Relaxed structures from a DFT study of these cases:
- an O vacancy with added H near the interface of SiO2 on the polar faces of GaN
- an O vacancy near the interface of SiO2 on the polar faces of GaN

They can include metastable forms and reference structures, such as a clean host or a free molecule. Learned potentials proposed many of the starting structures, and made any amorphous part.

A periodic cell (Ga79H7N75O72Si33, net moment 1 μB), relaxed in r2SCAN:
266
Lattice="11.4786 0 0 -0.4415 11.4701 0 0.483 -0.349 25.1699" pbc="T T T"
N 2.315 8.88 0.435
N 8.471 7.236 0.519
N 4.609 11.152 0.605
N 9.396 4.216 0.701
N 6.264 4.916 0.743
N 3.235 5.768 0.722
N 0.129 6.513 0.726
N 5.424 8.05 0.691
N 1.906 0.496 0.845
N 10.726 9.6 0.826
N 7.737 10.392 0.842
N 10.331 1.219 0.903
N 7.215 1.96 0.892
N 1.025 3.503 0.851
N 4.129 2.757 0.965
Ga 4.086 9.386 1.223
Ga 8.03 5.464 1.275
Ga 1.893 7.097 1.272
Ga 10.269 7.773 1.264
Ga 7.213 8.586 1.334
Ga 1.045 10.125 1.325
Ga 6.775 0.15 1.391
Ga 3.735 0.919 1.358
Ga 8.995 2.464 1.439
Ga 2.78 4.029 1.441
Ga 11.136 4.772 1.373
Ga 5.014 6.238 1.374
Ga 0.58 1.738 1.502
Ga 5.9 3.221 1.526
Ga 9.471 10.923 1.499
N 4.112 9.357 3.221
N 6.777 0.16 3.349
N 3.699 0.928 3.333
N 11.167 4.763 3.328
N 8.084 5.533 3.261
N 5.011 6.296 3.313
N 1.918 7.089 3.251
N 10.272 7.818 3.251
N 7.213 8.576 3.284
N 1.041 10.11 3.284
N 0.605 1.716 3.42
N 8.977 2.474 3.387
N 5.897 3.228 3.437
N 2.789 4.017 3.371
N 9.441 10.885 3.419
Ga 3.238 5.814 3.946
Ga 0.141 6.565 3.911
Ga 8.53 7.299 3.946
Ga 5.437 8.09 3.926
Ga 2.369 8.858 3.937
Ga 1.932 0.416 3.974
Ga 10.312 1.208 4.034
Ga 7.221 1.939 4.019
Ga 4.111 2.719 3.999
Ga 1.022 3.512 4.003
Ga 9.397 4.273 3.975
Ga 6.34 5.036 3.983
Ga 10.763 9.583 3.961
Ga 7.663 10.355 3.982
Ga 4.569 11.118 3.964
N 1.921 0.421 5.926
N 4.117 2.735 5.943
N 1.027 3.504 5.932
N 9.4 4.274 5.925
N 6.338 5.043 5.928
N 3.259 5.814 5.889
N 0.156 6.571 5.881
N 8.537 7.314 5.908
N 5.459 8.094 5.896
N 2.377 8.874 5.899
N 10.774 9.605 5.915
N 7.675 10.363 5.933
N 4.579 11.129 5.924
N 10.319 1.202 5.973
N 7.219 1.955 5.954
Ga 3.683 0.936 6.548
Ga 2.79 4.039 6.538
Ga 11.176 4.778 6.531
Ga 1.936 7.084 6.509
Ga 10.299 7.839 6.55
Ga 6.794 0.166 6.572
Ga 0.618 1.713 6.584
Ga 8.985 2.479 6.576
Ga 5.899 3.254 6.555
Ga 8.089 5.544 6.6
Ga 5.019 6.314 6.567
Ga 7.223 8.59 6.58
Ga 4.143 9.351 6.574
Ga 1.042 10.123 6.594
Ga 9.447 10.872 6.579
N 1.965 7.097 8.443
N 6.81 0.172 8.519
N 3.683 0.949 8.49
N 0.643 1.72 8.533
N 8.987 2.468 8.51
N 5.9 3.264 8.5
N 2.779 4.064 8.467
N 11.173 4.775 8.467
N 5.035 6.315 8.528
N 10.295 7.855 8.505
N 7.24 8.6 8.543
N 9.472 10.874 8.527
N 8.077 5.54 8.565
N 4.162 9.352 8.55
N 1.044 10.134 8.582
Ga 4.098 2.774 9.042
Ga 0.19 6.574 9.005
Ga 7.213 1.973 9.14
Ga 9.419 4.247 9.146
Ga 4.589 11.18 9.105
Ga 1.948 0.459 9.227
Ga 10.342 1.204 9.15
Ga 1.032 3.527 9.152
Ga 6.305 5.022 9.234
Ga 3.259 5.819 9.162
Ga 8.549 7.32 9.2
Ga 5.504 8.066 9.204
Ga 2.377 8.844 9.152
Ga 10.754 9.607 9.244
Ga 7.719 10.387 9.208
N 4.043 2.811 10.924
N 0.257 6.595 10.874
N 10.364 1.216 11.046
N 7.172 1.975 11.086
N 1.003 3.574 11.107
N 9.406 4.226 11.088
N 3.279 5.84 11.083
N 2.435 8.859 11.149
N 7.777 10.403 11.136
N 4.583 11.206 11.062
N 8.55 7.298 11.181
N 5.528 8.084 11.227
N 1.996 0.456 11.267
N 6.254 4.996 11.253
N 10.8 9.552 11.298
Ga 4.216 9.411 11.475
Ga 11.164 4.889 11.587
Ga 6.837 0.178 11.726
Ga 3.798 1.09 11.706
Ga 8.981 2.424 11.703
Ga 5.773 3.147 11.693
Ga 10.377 7.65 11.666
Ga 2.781 4.066 11.753
Ga 8.061 5.475 11.76
Ga 1.933 7.033 11.778
Ga 1.114 10.107 11.751
Ga 0.58 1.79 11.871
Ga 7.316 8.658 11.88
Ga 4.953 6.312 11.952
Ga 9.533 10.983 11.992
O 10.677 6.023 13.076
O 4.894 1.981 13.165
H 2.837 3.999 13.277
H 1.706 6.971 13.287
O 8.715 1.863 13.43
O 6.034 11.064 13.394
O 8.197 5.296 13.552
O 7.419 8.841 13.707
O 4.738 6.411 13.787
O 1.232 9.718 13.785
Si 9.568 0.691 14.152
Si 9.638 5.492 14.221
H 0.369 9.934 14.176
Si 6.922 10.204 14.431
Si 4.939 2.349 14.761
O 6.022 3.575 14.825
O 10.129 4.089 14.844
O 3.402 10.598 14.935
O 3.042 7.996 15.009
O 8.192 11.099 14.972
Si 3.879 6.582 15.134
Si 2.33 9.411 15.081
O 10.579 1.457 15.21
O 3.492 2.813 15.305
O 2.776 5.383 15.303
O 9.66 6.681 15.327
O 0.956 3.323 15.596
O 5.409 1.1 15.677
O 5.888 10.027 15.689
Si 10.861 2.975 15.759
Si 2.439 3.9 15.884
O 7.348 5.739 16.031
Si 4.633 11.01 15.954
Si 6.743 4.217 16.128
O 1.398 9.569 16.349
Si 8.504 6.832 16.432
O 4.737 6.68 16.546
O 7.851 3.167 16.638
O 8.13 8.407 16.618
O 10.388 9.825 16.823
O 10.31 3.081 17.307
O 5.579 4.323 17.26
O 2.539 4.001 17.475
Si 8.903 9.567 17.459
O 4.088 10.779 17.457
Si 0.345 9.568 17.567
O 7.92 10.828 17.672
Si 5.229 5.8 17.85
O 9.085 6.408 17.879
Si 8.801 3.043 17.952
O 0.438 8.137 18.322
O 0.748 10.787 18.559
O 6.568 6.26 18.695
O 8.511 1.688 18.77
Si 2.655 4.77 18.874
O 4.007 5.675 18.895
Si 4.746 -0.209 18.996
Si 7.881 0.217 18.972
O 8.402 4.23 18.999
Si 8.121 5.83 19.047
O 9.321 9.148 18.977
O 6.289 0.241 19.119
O 1.385 5.747 19.116
O 3.851 1.118 19.247
Si 0.935 7.229 19.58
O 2.737 3.582 19.945
O 3.902 10.018 19.977
Si 1.068 -0.207 20.12
O 2.239 7.941 20.215
Si 3.03 2.043 20.307
Si 9.32 10.03 20.348
O 8.011 10.971 20.316
O 1.569 1.305 20.395
O 8.58 6.461 20.457
O 10.56 11.054 20.524
O 11.191 7.065 20.647
Si 2.787 9.294 20.922
O 1.532 10.307 21.044
Si 9.718 7.272 21.284
O 9.373 8.851 21.432
O 3.951 2.179 21.626
O 5.333 0.04 22.331
O 3.223 8.885 22.433
Si 4.835 1.493 22.783
O 9.643 6.728 22.828
O 5.728 8.983 23.405
O 6.063 2.257 23.523
O 4.924 4.481 23.512
O 11.078 4.608 23.538
O 1.106 7.68 23.528
O 9.798 2.246 23.615
O 8.373 4.42 23.631
O 2.337 5.076 23.561
O 1.134 1.201 23.72
O 6.98 6.583 23.662
O 7.802 -0.232 23.788
O 4.291 6.929 23.806
Si 2.298 8.713 23.78
O 8.336 8.654 23.834
Ga 5.612 10.725 23.78
O 9.925 10.668 23.808
O 3.707 1.091 23.943
Ga 0.768 5.922 23.938
O 1.702 10.232 23.855
Si 9.806 3.785 24.047
Ga 6.613 4.018 23.963
Si 8.533 7.068 23.954
Ga 10.871 0.908 24.102
Si 3.788 5.404 24.098
Si 5.745 7.585 24.093
Si 8.46 10.19 24.242
Si 2.335 0.31 24.258
H 7.674 1.576 25.036
H 1.516 3.106 24.997
H 11.153 9.365 24.978
H 4.681 2.429 25.119

A periodic cell (Ga79H7N75O72Si33, net moment 1 μB), relaxed in r2SCAN:
266
Lattice="11.4786 0 0 -0.4415 11.4701 0 0.483 -0.349 25.1699" pbc="T T T"
N 2.305 8.888 0.428
N 8.466 7.247 0.506
N 4.603 11.159 0.593
N 9.389 4.225 0.695
N 6.258 4.926 0.736
N 3.228 5.777 0.715
N 0.122 6.521 0.72
N 5.419 8.058 0.682
N 1.901 0.507 0.839
N 1.019 3.515 0.844
N 10.72 9.61 0.818
N 7.731 10.396 0.827
N 10.323 1.229 0.898
N 7.208 1.968 0.882
N 4.123 2.769 0.957
Ga 4.079 9.393 1.212
Ga 3.731 0.929 1.347
Ga 8.024 5.476 1.268
Ga 1.886 7.105 1.266
Ga 10.263 7.782 1.255
Ga 7.207 8.593 1.326
Ga 1.038 10.135 1.319
Ga 6.769 0.157 1.378
Ga 8.986 2.474 1.432
Ga 2.773 4.04 1.437
Ga 11.129 4.781 1.367
Ga 5.007 6.247 1.368
Ga 0.573 1.749 1.494
Ga 5.894 3.23 1.518
Ga 9.463 10.931 1.49
N 1.91 7.096 3.244
N 10.264 7.828 3.242
N 4.104 9.365 3.211
N 6.769 0.17 3.336
N 3.696 0.939 3.321
N 11.16 4.773 3.322
N 8.076 5.544 3.255
N 5.002 6.304 3.306
N 7.206 8.584 3.276
N 1.035 10.119 3.277
N 0.599 1.728 3.41
N 8.968 2.486 3.379
N 5.89 3.238 3.429
N 2.783 4.027 3.367
N 9.432 10.894 3.41
Ga 3.23 5.825 3.944
Ga 0.133 6.575 3.905
Ga 8.524 7.31 3.941
Ga 5.428 8.098 3.917
Ga 2.362 8.864 3.929
Ga 1.928 0.429 3.958
Ga 10.304 1.22 4.018
Ga 7.212 1.949 4.01
Ga 4.106 2.728 3.994
Ga 1.015 3.523 3.997
Ga 9.39 4.285 3.969
Ga 6.332 5.045 3.977
Ga 10.755 9.591 3.952
Ga 7.652 10.365 3.97
Ga 4.561 11.128 3.954
N 1.919 0.435 5.905
N 7.209 1.965 5.946
N 4.114 2.744 5.937
N 1.02 3.516 5.926
N 9.394 4.287 5.919
N 6.329 5.052 5.923
N 3.249 5.825 5.888
N 0.144 6.582 5.875
N 8.531 7.326 5.907
N 5.448 8.1 5.888
N 2.369 8.875 5.891
N 10.765 9.613 5.906
N 7.659 10.374 5.922
N 4.57 11.138 5.915
N 10.311 1.216 5.955
Ga 3.676 0.946 6.544
Ga 2.786 4.047 6.532
Ga 11.171 4.793 6.529
Ga 1.919 7.088 6.516
Ga 6.78 0.18 6.567
Ga 0.613 1.72 6.566
Ga 8.976 2.491 6.562
Ga 5.894 3.264 6.557
Ga 8.079 5.554 6.592
Ga 5.008 6.321 6.567
Ga 10.296 7.848 6.552
Ga 7.209 8.6 6.564
Ga 4.133 9.359 6.565
Ga 1.041 10.138 6.567
Ga 9.434 10.888 6.551
N 6.795 0.189 8.518
N 3.68 0.959 8.486
N 0.638 1.718 8.509
N 8.977 2.484 8.495
N 5.902 3.276 8.506
N 2.781 4.068 8.456
N 11.172 4.788 8.466
N 5.023 6.319 8.53
N 1.934 7.093 8.454
N 10.291 7.871 8.524
N 7.219 8.609 8.528
N 4.148 9.36 8.538
N 1.05 10.155 8.537
N 9.449 10.897 8.495
N 8.069 5.551 8.559
Ga 4.097 2.782 9.044
Ga 10.334 1.224 9.119
Ga 7.214 1.988 9.149
Ga 1.034 3.522 9.128
Ga 9.419 4.259 9.136
Ga 0.174 6.571 9.055
Ga 2.354 8.851 9.139
Ga 4.574 11.184 9.106
Ga 1.945 0.463 9.23
Ga 6.301 5.033 9.247
Ga 3.245 5.823 9.167
Ga 8.522 7.331 9.174
Ga 5.481 8.074 9.198
Ga 10.768 9.667 9.18
Ga 7.702 10.395 9.177
N 4.057 2.819 10.926
N 10.352 1.235 11.015
N 0.179 6.599 10.968
N 7.187 1.983 11.111
N 1.017 3.55 11.057
N 9.412 4.234 11.061
N 3.252 5.842 11.085
N 2.394 8.847 11.093
N 7.753 10.402 11.105
N 4.569 11.197 11.075
N 8.532 7.325 11.181
N 5.499 8.088 11.222
N 10.81 9.656 11.207
N 1.997 0.46 11.252
N 6.271 5.014 11.278
Ga 10.34 7.835 11.453
Ga 4.155 9.395 11.454
Ga 11.182 4.824 11.632
Ga 6.816 0.176 11.7
Ga 3.787 1.1 11.711
Ga 8.996 2.449 11.7
Ga 5.776 3.16 11.71
Ga 2.768 4.063 11.747
Ga 0.591 1.782 11.834
Ga 8.098 5.482 11.769
Ga 1.91 7.052 11.814
Ga 7.272 8.669 11.87
Ga 1.136 10.114 11.876
Ga 9.515 10.992 11.881
Ga 4.928 6.313 11.961
O 4.897 2.005 13.173
H 2.793 3.978 13.27
H 1.747 6.967 13.32
O 11.091 5.352 13.366
O 6.133 11.212 13.426
O 8.929 1.958 13.492
O 8.394 5.245 13.526
O 1.325 9.705 13.646
O 7.358 8.873 13.691
O 4.721 6.383 13.793
Si 9.573 0.6 14.045
Si 9.8 5.282 14.294
Si 6.915 10.238 14.437
Si 4.946 2.351 14.775
O 6.084 3.529 14.86
Si 2.261 9.442 14.922
O 3.401 10.612 14.915
O 3.053 8.03 15.011
O 8.242 11.081 14.979
Si 3.851 6.618 15.133
O 9.917 3.927 15.195
O 3.489 2.848 15.282
O 2.742 5.408 15.327
O 9.791 6.568 15.311
O 10.607 1.313 15.407
O 5.373 1.105 15.709
O 0.931 3.304 15.712
O 5.891 10.067 15.693
Si 2.451 3.922 15.9
Si 10.87 2.968 16.005
O 7.433 5.685 16.013
Si 4.589 11.004 15.952
H 10.8 0.609 16.06
Si 6.793 4.181 16.168
O 1.394 9.583 16.272
Si 8.618 6.764 16.398
O 4.748 6.679 16.533
O 8.279 8.36 16.563
O 7.848 3.113 16.771
O 10.408 9.996 16.898
O 5.604 4.332 17.265
O 10.327 2.897 17.535
O 2.595 3.984 17.488
Si 8.934 9.546 17.467
Si 0.416 9.614 17.522
O 4.062 10.77 17.462
O 7.925 10.793 17.697
Si 5.25 5.814 17.835
O 9.137 6.335 17.872
Si 8.763 2.984 18.102
O 0.438 8.189 18.308
O 0.865 10.82 18.523
O 6.602 6.274 18.666
O 8.453 1.634 18.907
Si 2.685 4.785 18.872
O 4.041 5.682 18.9
Si 4.713 -0.215 18.993
Si 7.854 0.14 19.022
O 1.408 5.769 19.043
O 9.304 9.07 18.974
O 6.268 0.168 19.147
O 8.405 4.22 19.096
Si 8.141 5.831 19.051
O 3.867 1.149 19.238
Si 0.939 7.238 19.538
O 2.728 3.604 19.957
O 3.845 10.037 19.988
Si 1.085 -0.204 20.082
O 2.235 7.93 20.209
Si 3.039 2.062 20.304
Si 9.346 9.991 20.323
O 7.994 10.869 20.346
O 1.589 1.301 20.398
O 8.585 6.499 20.448
O 10.548 11.073 20.384
O 11.207 7.013 20.61
Si 2.748 9.29 20.926
O 1.466 10.275 21.046
Si 9.756 7.262 21.276
O 9.492 8.854 21.438
O 3.958 2.198 21.623
O 5.33 0.051 22.324
O 3.202 8.89 22.433
Si 4.834 1.503 22.779
O 9.652 6.722 22.82
O 5.725 8.989 23.393
O 6.064 2.265 23.522
O 4.917 4.484 23.509
O 11.078 4.606 23.533
O 1.085 7.69 23.527
O 9.788 2.253 23.61
O 8.369 4.429 23.623
O 2.332 5.089 23.553
O 1.128 1.216 23.717
O 6.981 6.593 23.651
O 7.798 -0.225 23.778
O 4.29 6.934 23.796
Si 2.279 8.723 23.78
O 8.344 8.662 23.803
Ga 5.608 10.731 23.769
O 9.923 10.681 23.797
O 3.702 1.099 23.935
Ga 0.76 5.928 23.933
Si 8.535 7.076 23.939
O 1.687 10.244 23.852
Si 9.8 3.793 24.041
Ga 6.609 4.027 23.957
Ga 10.865 0.92 24.099
Si 3.782 5.412 24.09
Si 5.743 7.592 24.082
Si 8.458 10.197 24.226
Si 2.328 0.321 24.253
H 7.667 1.587 25.026
H 1.51 3.119 24.99
H 11.147 9.375 24.971
H 4.673 2.444 25.112

A periodic cell (Ga79H7N75O72Si33, net moment 1 μB), relaxed in r2SCAN:
266
Lattice="11.4786 0 0 -0.4415 11.4701 0 0.483 -0.349 25.1699" pbc="T T T"
N 2.308 8.883 0.432
N 8.466 7.238 0.519
N 4.604 11.15 0.603
N 9.388 4.216 0.701
N 6.257 4.917 0.74
N 3.229 5.77 0.718
N 0.122 6.516 0.72
N 5.42 8.051 0.689
N 1.9 0.497 0.842
N 1.018 3.504 0.847
N 10.719 9.601 0.825
N 7.732 10.39 0.842
N 10.325 1.22 0.904
N 7.208 1.959 0.892
N 4.122 2.757 0.96
Ga 4.079 9.385 1.219
Ga 8.022 5.466 1.27
Ga 1.886 7.099 1.266
Ga 10.262 7.774 1.26
Ga 7.208 8.586 1.333
Ga 1.038 10.126 1.32
Ga 6.769 0.148 1.387
Ga 3.729 0.919 1.351
Ga 8.988 2.464 1.436
Ga 2.773 4.031 1.433
Ga 11.13 4.775 1.364
Ga 5.007 6.239 1.37
Ga 0.574 1.738 1.499
Ga 5.892 3.222 1.52
Ga 9.464 10.924 1.498
N 1.909 7.091 3.248
N 10.262 7.821 3.249
N 4.102 9.357 3.22
N 6.769 0.158 3.347
N 3.692 0.928 3.329
N 11.159 4.766 3.32
N 8.073 5.537 3.257
N 5.002 6.298 3.309
N 7.205 8.579 3.285
N 1.031 10.11 3.28
N 0.598 1.717 3.419
N 8.968 2.476 3.387
N 5.886 3.229 3.432
N 2.783 4.019 3.364
N 9.432 10.886 3.42
Ga 3.23 5.816 3.94
Ga 0.131 6.568 3.906
Ga 8.521 7.303 3.944
Ga 5.428 8.092 3.923
Ga 2.359 8.86 3.935
Ga 1.926 0.413 3.967
Ga 10.304 1.21 4.029
Ga 7.208 1.939 4.01
Ga 4.1 2.718 3.994
Ga 1.015 3.517 3.991
Ga 9.388 4.279 3.962
Ga 6.33 5.037 3.977
Ga 10.755 9.584 3.959
Ga 7.655 10.356 3.982
Ga 4.56 11.119 3.961
N 1.914 0.414 5.92
N 7.2 1.954 5.946
N 4.102 2.731 5.94
N 1.02 3.511 5.92
N 9.389 4.286 5.911
N 6.325 5.043 5.923
N 3.25 5.815 5.884
N 0.142 6.576 5.879
N 8.526 7.321 5.91
N 5.449 8.096 5.896
N 2.362 8.878 5.899
N 10.761 9.606 5.914
N 7.667 10.366 5.939
N 4.57 11.129 5.924
N 10.311 1.207 5.975
Ga 3.671 0.932 6.55
Ga 8.964 2.494 6.542
Ga 5.882 3.255 6.549
Ga 2.782 4.042 6.533
Ga 11.167 4.781 6.519
Ga 1.925 7.084 6.504
Ga 6.781 0.167 6.573
Ga 0.625 1.718 6.558
Ga 8.074 5.55 6.59
Ga 5.007 6.316 6.564
Ga 10.289 7.844 6.557
Ga 7.21 8.593 6.581
Ga 4.128 9.351 6.572
Ga 1.023 10.122 6.604
Ga 9.441 10.872 6.578
N 1.953 7.092 8.431
N 6.799 0.172 8.526
N 3.666 0.938 8.494
N 0.658 1.727 8.505
N 8.958 2.495 8.474
N 5.88 3.263 8.495
N 2.772 4.064 8.463
N 11.163 4.773 8.456
N 5.024 6.319 8.527
N 10.281 7.864 8.518
N 4.144 9.351 8.547
N 9.473 10.893 8.541
N 8.057 5.548 8.555
N 7.228 8.607 8.55
N 1.009 10.128 8.593
Ga 10.341 1.257 9.028
Ga 4.079 2.764 9.044
Ga 0.181 6.575 8.998
Ga 7.196 1.979 9.126
Ga 1.03 3.529 9.143
Ga 9.404 4.266 9.122
Ga 4.572 11.172 9.11
Ga 1.93 0.44 9.247
Ga 6.287 5.02 9.231
Ga 3.247 5.821 9.16
Ga 8.536 7.32 9.199
Ga 5.484 8.072 9.199
Ga 2.349 8.841 9.154
Ga 7.721 10.395 9.206
Ga 10.731 9.608 9.302
N 10.372 1.407 10.938
N 4.021 2.788 10.926
N 0.257 6.562 10.862
H 10.065 0.465 11.146
N 7.158 1.975 11.077
N 0.997 3.551 11.105
N 9.391 4.256 11.066
N 3.272 5.824 11.079
N 2.395 8.837 11.111
N 7.779 10.392 11.137
N 4.569 11.188 11.071
N 8.529 7.287 11.182
N 5.495 8.081 11.243
N 1.967 0.421 11.274
N 6.236 4.981 11.25
N 10.758 9.484 11.389
Ga 4.152 9.396 11.478
Ga 11.164 4.868 11.572
Ga 6.828 0.17 11.699
Ga 3.772 1.068 11.719
Ga 8.933 2.491 11.679
Ga 5.743 3.134 11.702
Ga 10.38 7.574 11.701
Ga 2.773 4.058 11.754
Ga 8.035 5.477 11.756
Ga 1.926 7.03 11.781
Ga 7.269 8.634 11.826
Ga 0.612 1.772 11.882
Ga 1.102 10.063 11.927
Ga 4.933 6.293 11.963
Ga 9.383 10.45 12.455
O 10.662 6.019 13.058
O 4.898 1.981 13.167
H 2.823 3.979 13.278
H 1.719 6.905 13.286
O 8.799 1.895 13.392
O 6.075 11.116 13.39
O 8.196 5.286 13.545
O 7.75 9.106 13.602
O 1.344 9.689 13.688
O 4.804 6.423 13.794
Si 9.589 0.763 14.208
Si 9.634 5.495 14.219
Si 6.978 10.315 14.444
Si 4.965 2.323 14.775
O 6.06 3.542 14.836
O 10.145 4.104 14.845
O 3.09 8.017 14.985
Si 2.282 9.424 14.96
O 3.416 10.6 14.961
O 8.603 -0.205 15.066
Si 3.912 6.626 15.132
O 10.641 1.501 15.21
O 3.525 2.811 15.318
O 2.838 5.393 15.29
O 9.663 6.692 15.312
O 0.994 3.375 15.587
O 5.922 9.995 15.636
O 5.444 1.068 15.676
Si 10.91 3.021 15.772
Si 2.49 3.924 15.881
O 7.383 5.721 16.032
Si 4.646 10.971 15.951
Si 6.769 4.201 16.14
O 1.428 9.516 16.314
Si 8.529 6.822 16.443
O 4.785 6.695 16.543
O 8.148 8.395 16.624
O 7.881 3.157 16.656
O 10.395 9.828 16.868
O 10.347 3.108 17.313
O 5.603 4.325 17.264
O 2.573 4.024 17.472
Si 8.92 9.541 17.494
Si 0.395 9.559 17.523
O 4.19 10.749 17.481
O 7.925 10.797 17.707
Si 5.263 5.812 17.845
O 9.125 6.389 17.879
Si 8.839 3.041 17.966
O 0.449 8.146 18.334
O 0.817 10.78 18.521
O 6.608 6.259 18.691
O 8.576 1.674 18.771
Si 2.692 4.786 18.874
O 4.043 5.692 18.895
Si 4.801 -0.212 19.012
Si 7.921 0.215 19
O 8.433 4.223 19.015
O 9.297 9.094 19.01
O 1.421 5.758 19.125
Si 8.156 5.826 19.054
O 6.333 0.272 19.172
O 3.886 1.108 19.241
Si 0.962 7.241 19.581
O 2.781 3.586 19.933
O 3.956 10.017 19.996
Si 1.111 -0.209 20.071
O 2.264 7.955 20.221
O 1.585 1.315 20.347
Si 3.052 2.041 20.285
O 8.058 10.974 20.345
Si 9.355 10.013 20.354
O 8.614 6.463 20.462
O 10.604 11.031 20.473
O 11.226 7.055 20.661
Si 2.818 9.307 20.923
O 1.578 10.338 21.029
Si 9.754 7.271 21.293
O 9.428 8.852 21.458
O 3.949 2.17 21.622
O 5.337 0.038 22.33
O 3.229 8.898 22.445
Si 4.832 1.489 22.779
O 9.657 6.724 22.838
O 5.736 8.981 23.402
O 6.058 2.256 23.524
O 4.918 4.48 23.511
O 11.079 4.597 23.542
O 1.102 7.681 23.524
O 9.787 2.243 23.619
O 8.369 4.419 23.629
O 2.332 5.08 23.558
O 1.129 1.209 23.723
O 6.982 6.583 23.66
O 7.799 -0.23 23.794
O 4.292 6.929 23.802
Si 2.29 8.719 23.776
O 8.337 8.654 23.831
Ga 5.61 10.723 23.777
O 9.924 10.669 23.81
O 3.705 1.082 23.94
Ga 0.761 5.923 23.93
O 1.68 10.233 23.855
Si 9.8 3.783 24.046
Ga 6.608 4.017 23.957
Si 8.536 7.069 23.951
Ga 10.867 0.909 24.1
Si 3.783 5.407 24.092
Si 5.747 7.584 24.089
Si 8.458 10.19 24.24
Si 2.327 0.31 24.253
H 7.669 1.574 25.035
H 1.508 3.104 24.993
H 11.145 9.368 24.978
H 4.674 2.429 25.113
